Relaxed structures from a DFT study of Cl substituting for Si at the coincidence interface of tetragonal WSi2(110) with N-terminated TiN(111)

They can include metastable forms and reference structures, such as a clean host or a free molecule. Learned potentials proposed many of the starting structures, and made any amorphous part.

A periodic cell (ClN36Si51Ti27W26), relaxed in r2SCAN with the first 30 atoms held:
141
Lattice="9.0291 0 0 4.4596 7.8509 0 0.211 0.8546 23.8092" pbc="T T T"
Ti 1.488 0.871 19.346
Ti 7.527 0.857 19.289
Ti 6.018 3.502 19.304
Ti 9.008 3.496 19.255
Ti 4.458 6.132 19.273
Ti 7.488 6.1 19.286
Ti 10.525 6.139 19.298
Ti 4.536 0.872 19.383
Ti 3.003 3.52 19.427
N 1.38 2.684 20.333
N 7.472 7.735 20.333
N 4.603 2.68 20.39
N 3.004 5.223 20.354
N 8.992 5.24 20.44
N 4.514 7.879 20.362
N 10.48 7.886 20.368
N 7.53 2.649 20.507
N 6.009 5.255 20.503
W 7.517 4.397 21.996
Si 5.136 3.008 22.128
Si 9.947 2.996 22.067
Si 9.708 5.662 22.109
Si 7.502 7.181 22.072
Si 7.518 1.8 22.158
Si 5.261 5.669 22.156
W 2.986 4.462 22.406
W 5.163 8.274 22.364
W 9.798 8.267 22.392
Si 12.005 7.001 22.517
Si 2.984 1.752 22.559
Si 8.375 4.163 0.608
W 8.413 1.568 0.731
Si 6.178 2.885 0.671
Si 10.654 2.893 0.744
W 6.137 5.479 0.731
Si 8.396 6.773 0.74
Si 1.643 0.246 0.817
Si 6.169 0.267 0.752
W 3.923 1.572 0.804
Si 3.897 4.171 0.758
W 10.635 5.481 0.808
Si 3.883 6.805 0.789
Si 2.793 0.919 3.029
Si 7.306 0.924 2.997
Si 5.027 2.221 3.031
Si 9.523 2.218 3.007
W 2.76 3.52 3.028
W 7.272 3.528 3.003
Si 5.022 4.84 2.994
Si 9.518 4.832 3.017
Si 7.246 6.13 3
Si 11.748 6.131 3.021
W 4.986 7.45 3.028
W 9.5 7.459 3.026
Si 1.64 0.257 5.281
Si 6.155 0.254 5.271
W 3.892 1.569 5.297
W 8.403 1.578 5.274
Si 1.627 2.875 5.299
Si 6.154 2.881 5.283
Si 3.863 4.174 5.281
Si 8.379 4.172 5.292
W 6.13 5.482 5.269
W 10.632 5.481 5.277
Si 3.859 6.802 5.296
Si 8.381 6.803 5.273
Si 7.277 0.912 7.545
Si 4.995 4.837 7.532
Si 7.233 6.209 7.514
W 9.498 7.444 7.527
W 4.926 7.45 7.467
Si 2.752 0.913 7.59
Si 5.003 2.208 7.592
Si 9.541 2.184 7.621
W 2.738 3.523 7.569
W 7.266 3.528 7.565
Si 9.512 4.826 7.587
Si 11.748 6.13 7.556
W 6.105 5.552 9.647
Si 3.855 6.831 9.735
W 8.349 1.588 9.818
Si 6.139 2.847 9.829
Si 3.912 4.173 9.81
Si 8.497 6.739 9.755
Si 10.635 8.083 9.798
W 3.934 1.507 9.853
Si 1.678 2.845 9.893
Si 8.277 4.27 9.851
W 10.649 5.473 9.862
Cl 6.378 7.867 10.673
Si 5.325 4.88 11.776
W 9.353 3.465 11.967
W 3.053 3.609 12.118
Si 8.125 1.145 12.18
Si 10.465 6.096 12.246
Si 4.411 0.899 12.293
N 10.323 7.782 12.978
N 4.518 2.45 13.248
N 7.659 2.546 13.2
N 9.149 5.245 13.169
N 11.875 5.392 13.222
N 1.569 2.588 13.305
N 5.999 5.237 13.301
N 7.634 7.943 13.321
N 4.377 7.955 13.302
Ti 7.565 4.333 14.23
Ti 6.035 7.059 14.268
Ti 4.454 4.34 14.363
Ti 12.072 6.954 14.449
Ti 2.968 1.774 14.455
Ti 6.051 1.808 14.474
Ti 9.143 1.786 14.531
Ti 10.567 4.342 14.505
Ti 8.953 6.952 14.489
N 7.534 0.884 15.627
N 6.032 3.503 15.577
N 9.005 3.532 15.641
N 4.49 6.129 15.581
N 7.485 6.101 15.568
N 1.552 0.844 15.657
N 4.552 0.877 15.654
N 3.051 3.51 15.676
N 10.519 6.133 15.666
Ti 7.531 2.629 16.844
Ti 6.028 5.244 16.76
Ti 8.99 5.246 16.819
Ti 1.544 2.626 16.877
Ti 4.515 2.623 16.872
Ti 2.983 5.251 16.873
Ti 4.463 7.887 16.861
Ti 7.495 7.87 16.853
Ti 10.528 7.861 16.884
N 5.993 6.971 18.034
N 3.03 1.758 18.107
N 6.031 1.767 18.07
N 9.036 1.762 18.065
N 4.516 4.371 18.06
N 7.489 4.381 18.05
N 10.522 4.377 18.067
N 8.993 6.981 18.058
N 12.013 6.987 18.1

A periodic cell (ClN36Si51Ti27W26), relaxed in r2SCAN with the first 30 atoms held:
141
Lattice="9.0291 0 0 4.4596 7.8509 0 0.211 0.8546 23.8092" pbc="T T T"
Ti 1.488 0.871 19.346
Ti 7.527 0.857 19.289
Ti 6.018 3.502 19.304
Ti 9.008 3.496 19.255
Ti 4.458 6.132 19.273
Ti 7.488 6.1 19.286
Ti 10.525 6.139 19.298
Ti 4.536 0.872 19.383
Ti 3.003 3.52 19.427
N 1.38 2.684 20.333
N 7.472 7.735 20.333
N 4.603 2.68 20.39
N 3.004 5.223 20.354
N 8.992 5.24 20.44
N 4.514 7.879 20.362
N 10.48 7.886 20.368
N 7.53 2.649 20.507
N 6.009 5.255 20.503
W 7.517 4.397 21.996
Si 5.136 3.008 22.128
Si 9.947 2.996 22.067
Si 9.708 5.662 22.109
Si 7.502 7.181 22.072
Si 7.518 1.8 22.158
Si 5.261 5.669 22.156
W 2.986 4.462 22.406
W 5.163 8.274 22.364
W 9.798 8.267 22.392
Si 12.005 7.001 22.517
Si 2.984 1.752 22.559
Si 8.381 4.157 0.604
Si 6.175 0.261 0.748
W 8.419 1.562 0.729
Si 1.63 2.886 0.742
Si 6.184 2.878 0.664
W 6.142 5.47 0.727
Si 8.402 6.766 0.736
Si 1.649 0.238 0.813
W 3.929 1.565 0.802
Si 3.903 4.164 0.753
W 10.642 5.475 0.806
Si 3.889 6.798 0.786
Si 2.803 0.907 3.022
Si 7.317 0.912 2.986
Si 5.038 2.208 3.022
Si 9.535 2.206 3.001
W 2.769 3.508 3.024
W 7.283 3.515 3.001
Si 5.032 4.826 2.985
Si 9.53 4.821 3.008
Si 7.258 6.117 2.99
Si 11.759 6.119 3.016
W 4.997 7.437 3.025
W 9.511 7.445 3.022
Si 1.653 0.238 5.274
Si 6.171 0.237 5.261
W 8.427 1.548 5.272
W 3.908 1.557 5.283
Si 1.652 2.862 5.293
Si 6.168 2.862 5.268
Si 3.879 4.155 5.277
Si 8.399 4.156 5.273
W 6.138 5.471 5.264
W 10.657 5.465 5.278
Si 3.878 6.784 5.281
Si 8.399 6.785 5.263
Si 2.811 0.898 7.545
Si 7.293 0.891 7.542
W 7.301 3.481 7.524
Si 5.007 4.803 7.521
Si 7.258 6.123 7.497
W 9.513 7.428 7.503
W 4.987 7.455 7.522
Si 5.037 2.196 7.583
Si 9.55 2.199 7.563
W 2.766 3.508 7.598
Si 9.535 4.811 7.585
Si 11.756 6.107 7.551
W 6.134 5.469 9.593
Si 3.803 6.784 9.707
Si 8.407 6.789 9.721
W 3.934 1.506 9.82
W 8.398 1.523 9.79
Si 6.168 2.889 9.83
Si 8.287 4.245 9.815
Si 10.614 8.082 9.8
Si 6.124 8.151 9.79
Si 1.671 2.792 9.925
Si 3.971 4.199 9.919
W 10.608 5.5 9.855
Cl 6.003 6.849 11.548
W 9.279 3.507 11.992
W 2.882 3.565 12.083
Si 8.088 1.164 12.171
Si 10.454 6.105 12.236
Si 4.36 0.938 12.266
N 10.307 7.803 12.961
N 4.469 2.508 13.223
N 7.637 2.555 13.212
N 9.129 5.268 13.178
N 11.897 5.343 13.169
N 1.524 2.573 13.309
N 7.647 7.987 13.365
N 13.332 8.005 13.355
N 6.01 5.207 13.461
Ti 7.499 4.361 14.205
Ti 4.511 4.369 14.258
Ti 6.015 6.985 14.259
Ti 12.061 6.952 14.435
Ti 2.946 1.787 14.477
Ti 6.023 1.812 14.468
Ti 9.124 1.791 14.547
Ti 10.536 4.338 14.532
Ti 8.942 6.975 14.481
N 7.51 0.886 15.638
N 6.019 3.497 15.59
N 4.481 6.136 15.581
N 7.487 6.121 15.596
N 1.536 0.847 15.671
N 4.544 0.89 15.661
N 3.045 3.521 15.668
N 8.992 3.534 15.658
N 10.516 6.141 15.662
Ti 7.531 2.635 16.847
Ti 6.011 5.245 16.764
Ti 8.998 5.242 16.82
Ti 1.526 2.627 16.911
Ti 4.502 2.625 16.872
Ti 2.979 5.25 16.864
Ti 4.457 7.89 16.866
Ti 7.491 7.893 16.863
Ti 10.516 7.858 16.887
N 5.988 6.973 18.037
N 3.023 1.764 18.116
N 6.025 1.769 18.066
N 9.03 1.762 18.073
N 4.513 4.376 18.062
N 7.485 4.381 18.053
N 10.52 4.381 18.071
N 8.986 6.984 18.06
N 12.01 6.984 18.097

A periodic cell (ClN36Si51Ti27W26), relaxed in r2SCAN with the first 30 atoms held:
141
Lattice="9.0291 0 0 4.4596 7.8509 0 0.211 0.8546 23.8092" pbc="T T T"
Ti 1.488 0.871 19.346
Ti 7.527 0.857 19.289
Ti 6.018 3.502 19.304
Ti 9.008 3.496 19.255
Ti 4.458 6.132 19.273
Ti 7.488 6.1 19.286
Ti 10.525 6.139 19.298
Ti 4.536 0.872 19.383
Ti 3.003 3.52 19.427
N 1.38 2.684 20.333
N 7.472 7.735 20.333
N 4.603 2.68 20.39
N 3.004 5.223 20.354
N 8.992 5.24 20.44
N 4.514 7.879 20.362
N 10.48 7.886 20.368
N 7.53 2.649 20.507
N 6.009 5.255 20.503
W 7.517 4.397 21.996
Si 5.136 3.008 22.128
Si 9.947 2.996 22.067
Si 9.708 5.662 22.109
Si 7.502 7.181 22.072
Si 7.518 1.8 22.158
Si 5.261 5.669 22.156
W 2.986 4.462 22.406
W 5.163 8.274 22.364
W 9.798 8.267 22.392
Si 12.005 7.001 22.517
Si 2.984 1.752 22.559
Si 8.38 4.173 0.608
Si 6.174 0.277 0.749
W 8.418 1.578 0.727
Si 6.182 2.894 0.67
Si 10.658 2.902 0.745
W 6.141 5.488 0.728
Si 8.401 6.782 0.742
Si 1.647 0.255 0.817
W 3.927 1.582 0.801
Si 3.902 4.18 0.754
W 10.641 5.492 0.808
Si 3.887 6.815 0.789
Si 2.801 0.937 3.029
Si 7.314 0.942 2.994
Si 5.036 2.238 3.029
Si 9.532 2.236 3.004
W 2.767 3.537 3.025
W 7.282 3.545 2.997
Si 5.03 4.856 2.992
Si 9.527 4.85 3.016
Si 7.255 6.146 2.997
Si 11.759 6.15 3.021
W 4.996 7.468 3.027
W 9.509 7.476 3.022
Si 1.655 0.282 5.291
Si 6.171 0.283 5.279
W 3.914 1.6 5.293
W 8.423 1.588 5.269
Si 1.645 2.904 5.289
Si 6.165 2.907 5.269
Si 3.881 4.202 5.289
Si 8.399 4.2 5.296
W 6.136 5.519 5.26
W 10.657 5.514 5.272
Si 3.876 6.827 5.288
Si 8.398 6.829 5.26
W 7.316 3.582 7.483
Si 5.035 4.839 7.55
Si 7.277 6.203 7.486
W 4.972 7.513 7.523
W 9.513 7.475 7.52
Si 2.792 0.947 7.591
Si 7.276 0.992 7.556
Si 5.035 2.272 7.6
Si 9.545 2.252 7.579
W 2.745 3.558 7.565
Si 9.525 4.858 7.592
Si 11.768 6.157 7.558
W 6.101 5.619 9.631
Si 10.669 7.922 9.686
W 3.935 1.528 9.838
W 8.392 1.547 9.8
Si 3.909 4.23 9.791
Si 8.252 4.272 9.807
Si 3.9 6.832 9.811
Si 8.367 6.807 9.835
Si 6.123 8.111 9.82
Si 1.698 2.778 9.917
W 10.621 5.467 9.868
Cl 6.155 2.377 10.715
Si 5.311 4.985 11.767
W 9.354 3.53 11.967
W 3.027 3.612 12.106
Si 8.342 1.146 12.179
Si 10.434 6.104 12.246
Si 4.293 0.836 12.287
N 10.235 7.765 12.969
N 4.459 2.413 13.233
N 7.698 2.5 13.203
N 9.119 5.239 13.182
N 11.845 5.394 13.225
N 1.549 2.586 13.306
N 5.998 5.209 13.317
N 4.432 7.921 13.327
N 7.545 7.905 13.316
Ti 7.548 4.294 14.239
Ti 4.444 4.32 14.344
Ti 6.03 7.031 14.275
Ti 6.029 1.785 14.422
Ti 2.938 1.773 14.47
Ti 10.55 4.337 14.51
Ti 8.941 6.938 14.495
Ti 12.063 6.944 14.46
Ti 9.13 1.779 14.581
N 4.539 0.861 15.643
N 7.517 0.87 15.621
N 6.019 3.48 15.566
N 4.477 6.111 15.584
N 7.473 6.086 15.583
N 1.546 0.827 15.673
N 3.041 3.503 15.675
N 8.996 3.527 15.651
N 10.508 6.126 15.668
Ti 7.518 2.613 16.84
Ti 6.013 5.227 16.764
Ti 8.982 5.232 16.821
Ti 1.535 2.62 16.886
Ti 4.512 2.606 16.861
Ti 2.967 5.238 16.867
Ti 4.462 7.869 16.869
Ti 7.485 7.864 16.863
Ti 10.517 7.858 16.876
N 5.989 6.96 18.038
N 3.025 1.752 18.107
N 6.025 1.761 18.069
N 9.028 1.756 18.067
N 4.509 4.364 18.058
N 7.482 4.372 18.051
N 10.518 4.371 18.072
N 8.99 6.976 18.058
N 12.006 6.982 18.099

A periodic cell (ClN36Si51Ti27W26), relaxed in r2SCAN with the first 30 atoms held:
141
Lattice="9.0291 0 0 4.4596 7.8509 0 0.211 0.8546 23.8092" pbc="T T T"
Ti 1.488 0.871 19.346
Ti 7.527 0.857 19.289
Ti 6.018 3.502 19.304
Ti 9.008 3.496 19.255
Ti 4.458 6.132 19.273
Ti 7.488 6.1 19.286
Ti 10.525 6.139 19.298
Ti 4.536 0.872 19.383
Ti 3.003 3.52 19.427
N 1.38 2.684 20.333
N 7.472 7.735 20.333
N 4.603 2.68 20.39
N 3.004 5.223 20.354
N 8.992 5.24 20.44
N 4.514 7.879 20.362
N 10.48 7.886 20.368
N 7.53 2.649 20.507
N 6.009 5.255 20.503
W 7.517 4.397 21.996
Si 5.136 3.008 22.128
Si 9.947 2.996 22.067
Si 9.708 5.662 22.109
Si 7.502 7.181 22.072
Si 7.518 1.8 22.158
Si 5.261 5.669 22.156
W 2.986 4.462 22.406
W 5.163 8.274 22.364
W 9.798 8.267 22.392
Si 12.005 7.001 22.517
Si 2.984 1.752 22.559
Si 8.385 4.142 0.604
Si 6.178 0.246 0.749
W 8.423 1.547 0.729
Si 1.634 2.872 0.742
Si 6.189 2.862 0.67
W 6.146 5.455 0.726
Si 8.405 6.752 0.737
Si 1.652 0.222 0.814
W 3.932 1.551 0.803
Si 3.908 4.15 0.753
W 10.646 5.461 0.806
Si 3.893 6.783 0.788
Si 2.808 0.878 3.023
Si 7.322 0.883 2.991
Si 5.045 2.179 3.026
Si 9.541 2.178 3.003
W 2.776 3.482 3.023
W 7.289 3.489 2.999
Si 5.041 4.8 2.987
Si 9.536 4.794 3.012
Si 7.264 6.09 2.994
Si 11.765 6.092 3.02
W 5.005 7.409 3.024
W 9.518 7.417 3.021
Si 1.67 0.199 5.289
Si 6.179 0.194 5.291
W 3.919 1.514 5.276
W 8.44 1.509 5.264
Si 1.661 2.821 5.286
Si 6.18 2.82 5.262
Si 3.886 4.115 5.278
Si 8.415 4.12 5.286
W 6.154 5.435 5.272
W 10.669 5.425 5.276
Si 3.884 6.743 5.275
Si 8.412 6.746 5.259
Si 7.294 0.838 7.545
Si 9.563 2.166 7.545
W 7.308 3.429 7.526
Si 5.01 4.759 7.501
Si 7.313 6.072 7.51
W 4.99 7.408 7.53
W 9.545 7.392 7.483
Si 2.839 0.816 7.581
Si 5.041 2.139 7.573
W 2.775 3.443 7.552
Si 9.551 4.803 7.635
Si 11.778 6.065 7.574
W 6.096 5.396 9.613
Si 5.959 8.193 9.671
W 3.925 1.482 9.834
W 8.374 1.511 9.798
Si 6.148 2.824 9.784
Si 3.905 4.122 9.795
Si 8.338 4.206 9.756
Si 10.57 7.961 9.774
W 10.724 5.383 9.881
Si 3.886 6.756 9.856
Si 1.686 2.775 9.978
Cl 7.544 7.034 10.752
Si 5.259 4.92 11.773
W 9.307 3.542 12.014
W 3.018 3.614 12.12
Si 8.131 1.182 12.171
Si 10.46 6.133 12.229
Si 4.429 0.984 12.326
N 10.316 7.821 12.989
N 7.633 2.575 13.198
N 9.13 5.293 13.174
N 11.85 5.414 13.228
N 4.514 2.504 13.272
N 1.526 2.615 13.305
N 5.976 5.274 13.287
N 7.63 8.009 13.34
N 13.4 7.988 13.297
Ti 7.542 4.371 14.235
Ti 6.026 7.095 14.276
Ti 4.444 4.373 14.366
Ti 12.06 6.987 14.444
Ti 2.94 1.822 14.46
Ti 6.057 1.842 14.489
Ti 9.121 1.813 14.54
Ti 10.548 4.38 14.523
Ti 8.943 6.989 14.488
N 7.525 0.904 15.633
N 6.02 3.532 15.584
N 8.991 3.559 15.647
N 7.473 6.131 15.57
N 4.479 6.155 15.581
N 1.54 0.869 15.66
N 4.543 0.905 15.662
N 3.038 3.537 15.681
N 10.509 6.161 15.669
Ti 7.524 2.651 16.849
Ti 6.017 5.266 16.761
Ti 8.975 5.267 16.82
Ti 1.533 2.643 16.876
Ti 4.502 2.642 16.877
Ti 2.973 5.267 16.869
Ti 4.454 7.902 16.86
Ti 7.486 7.892 16.857
Ti 10.518 7.876 16.884
N 5.988 6.983 18.035
N 3.022 1.771 18.109
N 6.025 1.777 18.072
N 9.029 1.771 18.067
N 4.511 4.385 18.062
N 7.483 4.392 18.053
N 10.515 4.389 18.067
N 8.987 6.994 18.059
N 12.008 6.997 18.101

A periodic cell (ClN36Si51Ti27W26), relaxed in r2SCAN with the first 30 atoms held:
141
Lattice="9.0291 0 0 4.4596 7.8509 0 0.211 0.8546 23.8092" pbc="T T T"
Ti 1.488 0.871 19.346
Ti 7.527 0.857 19.289
Ti 6.018 3.502 19.304
Ti 9.008 3.496 19.255
Ti 4.458 6.132 19.273
Ti 7.488 6.1 19.286
Ti 10.525 6.139 19.298
Ti 4.536 0.872 19.383
Ti 3.003 3.52 19.427
N 1.38 2.684 20.333
N 7.472 7.735 20.333
N 4.603 2.68 20.39
N 3.004 5.223 20.354
N 8.992 5.24 20.44
N 4.514 7.879 20.362
N 10.48 7.886 20.368
N 7.53 2.649 20.507
N 6.009 5.255 20.503
W 7.517 4.397 21.996
Si 5.136 3.008 22.128
Si 9.947 2.996 22.067
Si 9.708 5.662 22.109
Si 7.502 7.181 22.072
Si 7.518 1.8 22.158
Si 5.261 5.669 22.156
W 2.986 4.462 22.406
W 5.163 8.274 22.364
W 9.798 8.267 22.392
Si 12.005 7.001 22.517
Si 2.984 1.752 22.559
Si 8.374 4.164 0.606
Si 6.167 0.268 0.749
W 8.411 1.569 0.728
Si 6.176 2.885 0.666
Si 10.652 2.892 0.74
W 6.135 5.478 0.728
Si 8.395 6.774 0.736
Si 1.64 0.246 0.815
W 3.921 1.572 0.803
Si 3.895 4.17 0.754
W 10.635 5.482 0.805
Si 3.882 6.806 0.787
Si 2.789 0.918 3.025
Si 7.304 0.925 2.991
Si 5.025 2.22 3.027
Si 9.521 2.217 3.001
W 2.756 3.521 3.024
W 7.269 3.527 2.997
Si 5.019 4.838 2.985
Si 9.516 4.833 3.01
Si 7.245 6.129 2.992
Si 11.746 6.13 3.018
W 4.984 7.45 3.026
W 9.5 7.455 3.021
Si 1.633 0.252 5.286
Si 6.156 0.252 5.259
W 3.892 1.561 5.282
W 8.409 1.559 5.272
Si 1.625 2.872 5.29
Si 6.154 2.88 5.287
Si 3.857 4.17 5.269
Si 8.382 4.171 5.268
W 6.117 5.494 5.256
W 10.628 5.483 5.288
Si 3.856 6.801 5.287
Si 8.382 6.804 5.266
W 7.236 3.507 7.484
Si 4.975 4.833 7.503
Si 7.259 6.104 7.472
W 9.492 7.448 7.534
W 4.961 7.468 7.532
Si 2.75 0.934 7.564
Si 7.273 0.917 7.552
Si 5.012 2.228 7.564
Si 9.498 2.249 7.601
W 2.733 3.52 7.552
Si 9.508 4.812 7.612
Si 11.739 6.126 7.572
W 6.058 5.548 9.613
Si 8.199 7.093 9.579
W 8.4 1.502 9.812
W 3.922 1.616 9.829
Si 6.22 2.923 9.777
Si 3.853 4.226 9.776
Si 3.825 6.827 9.804
Si 10.592 8.126 9.843
Si 1.617 2.835 9.898
W 10.625 5.538 9.878
Si 6.018 8.114 9.879
Cl 8.136 5.164 10.728
Si 5.207 4.998 11.768
W 9.392 3.516 12.011
W 3.02 3.598 12.079
Si 8.174 1.189 12.171
Si 4.353 0.93 12.261
Si 10.528 6.154 12.293
N 10.298 7.826 12.994
N 4.492 2.462 13.248
N 7.677 2.56 13.212
N 9.216 5.263 13.233
N 11.899 5.402 13.234
N 1.549 2.575 13.317
N 5.986 5.229 13.273
N 7.6 7.936 13.278
N 4.382 7.969 13.303
Ti 6.051 7.07 14.236
Ti 7.551 4.347 14.271
Ti 6.043 1.81 14.444
Ti 4.469 4.328 14.385
Ti 2.947 1.792 14.465
Ti 10.579 4.355 14.521
Ti 8.957 6.965 14.486
Ti 12.097 6.976 14.48
Ti 9.113 1.773 14.578
N 4.548 0.879 15.647
N 7.525 0.888 15.633
N 6.033 3.505 15.577
N 4.498 6.13 15.586
N 7.48 6.111 15.563
N 1.55 0.845 15.659
N 3.049 3.508 15.684
N 9.009 3.541 15.653
N 10.525 6.138 15.672
Ti 7.52 2.632 16.842
Ti 6.025 5.252 16.759
Ti 8.988 5.254 16.823
Ti 7.488 7.865 16.847
Ti 1.55 2.63 16.881
Ti 4.516 2.625 16.866
Ti 2.978 5.244 16.882
Ti 4.474 7.881 16.868
Ti 10.533 7.869 16.878
N 5.995 6.971 18.039
N 3.031 1.757 18.108
N 6.031 1.767 18.073
N 9.032 1.762 18.066
N 4.517 4.372 18.062
N 7.489 4.383 18.052
N 10.521 4.377 18.071
N 8.994 6.986 18.058
N 12.01 6.989 18.102

A periodic cell (ClN36Si51Ti27W26), relaxed in r2SCAN with the first 30 atoms held:
141
Lattice="9.0291 0 0 4.4596 7.8509 0 0.211 0.8546 23.8092" pbc="T T T"
Ti 1.488 0.871 19.346
Ti 7.527 0.857 19.289
Ti 6.018 3.502 19.304
Ti 9.008 3.496 19.255
Ti 4.458 6.132 19.273
Ti 7.488 6.1 19.286
Ti 10.525 6.139 19.298
Ti 4.536 0.872 19.383
Ti 3.003 3.52 19.427
N 1.38 2.684 20.333
N 7.472 7.735 20.333
N 4.603 2.68 20.39
N 3.004 5.223 20.354
N 8.992 5.24 20.44
N 4.514 7.879 20.362
N 10.48 7.886 20.368
N 7.53 2.649 20.507
N 6.009 5.255 20.503
W 7.517 4.397 21.996
Si 5.136 3.008 22.128
Si 9.947 2.996 22.067
Si 9.708 5.662 22.109
Si 7.502 7.181 22.072
Si 7.518 1.8 22.158
Si 5.261 5.669 22.156
W 2.986 4.462 22.406
W 5.163 8.274 22.364
W 9.798 8.267 22.392
Si 12.005 7.001 22.517
Si 2.984 1.752 22.559
Si 8.392 4.154 0.607
Si 6.185 0.258 0.748
W 8.43 1.558 0.728
Si 1.641 2.883 0.746
Si 6.197 2.875 0.666
W 6.154 5.467 0.726
Si 8.413 6.763 0.74
Si 1.657 0.233 0.814
W 3.94 1.562 0.799
Si 3.914 4.161 0.753
W 10.653 5.472 0.808
Si 3.899 6.794 0.789
Si 2.822 0.899 3.021
Si 7.335 0.902 2.995
Si 5.063 2.204 3.015
Si 9.553 2.197 3.003
W 2.79 3.502 3.026
W 7.305 3.509 2.996
Si 5.052 4.82 2.993
Si 9.554 4.816 3.022
Si 7.276 6.11 2.995
Si 11.78 6.112 3.02
W 5.015 7.43 3.025
W 9.531 7.438 3.023
Si 1.68 0.228 5.284
Si 6.208 0.22 5.295
W 3.951 1.545 5.262
W 8.447 1.539 5.276
Si 1.677 2.851 5.281
Si 6.198 2.851 5.262
Si 8.427 4.146 5.272
Si 3.907 4.152 5.299
W 6.17 5.457 5.269
W 10.685 5.46 5.288
Si 3.894 6.766 5.285
Si 8.436 6.777 5.261
Si 2.87 0.91 7.465
W 7.327 3.464 7.524
Si 7.328 6.109 7.485
W 9.546 7.412 7.542
W 5.069 7.457 7.48
Si 7.368 0.847 7.602
Si 5.078 2.184 7.572
Si 9.577 2.198 7.566
W 2.79 3.481 7.563
Si 5.036 4.832 7.552
Si 9.576 4.798 7.56
Si 11.846 6.111 7.727
Si 6.279 8.1 9.541
W 6.196 5.443 9.645
Si 8.367 4.206 9.737
W 3.973 1.531 9.811
Si 6.203 2.821 9.796
Si 3.88 4.289 9.785
Si 10.754 7.952 9.777
W 8.413 1.562 9.886
W 10.565 5.404 9.867
Si 8.419 6.782 9.852
Si 1.708 2.762 9.987
Cl 5.171 7.167 11.15
Si 5.426 4.556 11.778
W 9.269 3.467 12.031
W 3.04 3.608 12.111
Si 4.353 0.941 12.228
Si 10.483 6.093 12.215
Si 7.668 1.076 12.275
N 10.45 7.915 12.843
N 7.558 2.589 13.205
N 9.143 5.301 13.166
N 11.857 5.391 13.218
N 4.49 2.458 13.256
N 1.523 2.595 13.254
N 5.977 5.196 13.283
N 7.639 7.945 13.273
N 13.227 8.031 13.354
Ti 7.55 4.376 14.244
Ti 6.023 7.037 14.291
Ti 2.928 1.791 14.43
Ti 4.419 4.36 14.364
Ti 6 1.843 14.535
Ti 9.09 1.784 14.495
Ti 10.527 4.357 14.523
Ti 8.916 6.955 14.471
Ti 12.068 6.956 14.485
N 1.517 0.853 15.638
N 4.519 0.89 15.65
N 6.002 3.523 15.599
N 8.979 3.534 15.646
N 4.477 6.131 15.584
N 7.469 6.119 15.559
N 7.497 0.903 15.656
N 3.026 3.511 15.67
N 10.496 6.145 15.665
Ti 6.004 5.26 16.762
Ti 8.962 5.267 16.82
Ti 7.482 7.881 16.836
Ti 1.52 2.63 16.862
Ti 4.476 2.631 16.883
Ti 7.523 2.643 16.857
Ti 2.964 5.245 16.875
Ti 4.441 7.899 16.861
Ti 10.502 7.863 16.893
N 5.981 6.979 18.033
N 3.011 1.764 18.107
N 6.018 1.771 18.071
N 9.025 1.765 18.066
N 4.506 4.378 18.063
N 7.479 4.386 18.056
N 10.506 4.38 18.062
N 8.977 6.99 18.061
N 12.005 6.99 18.099
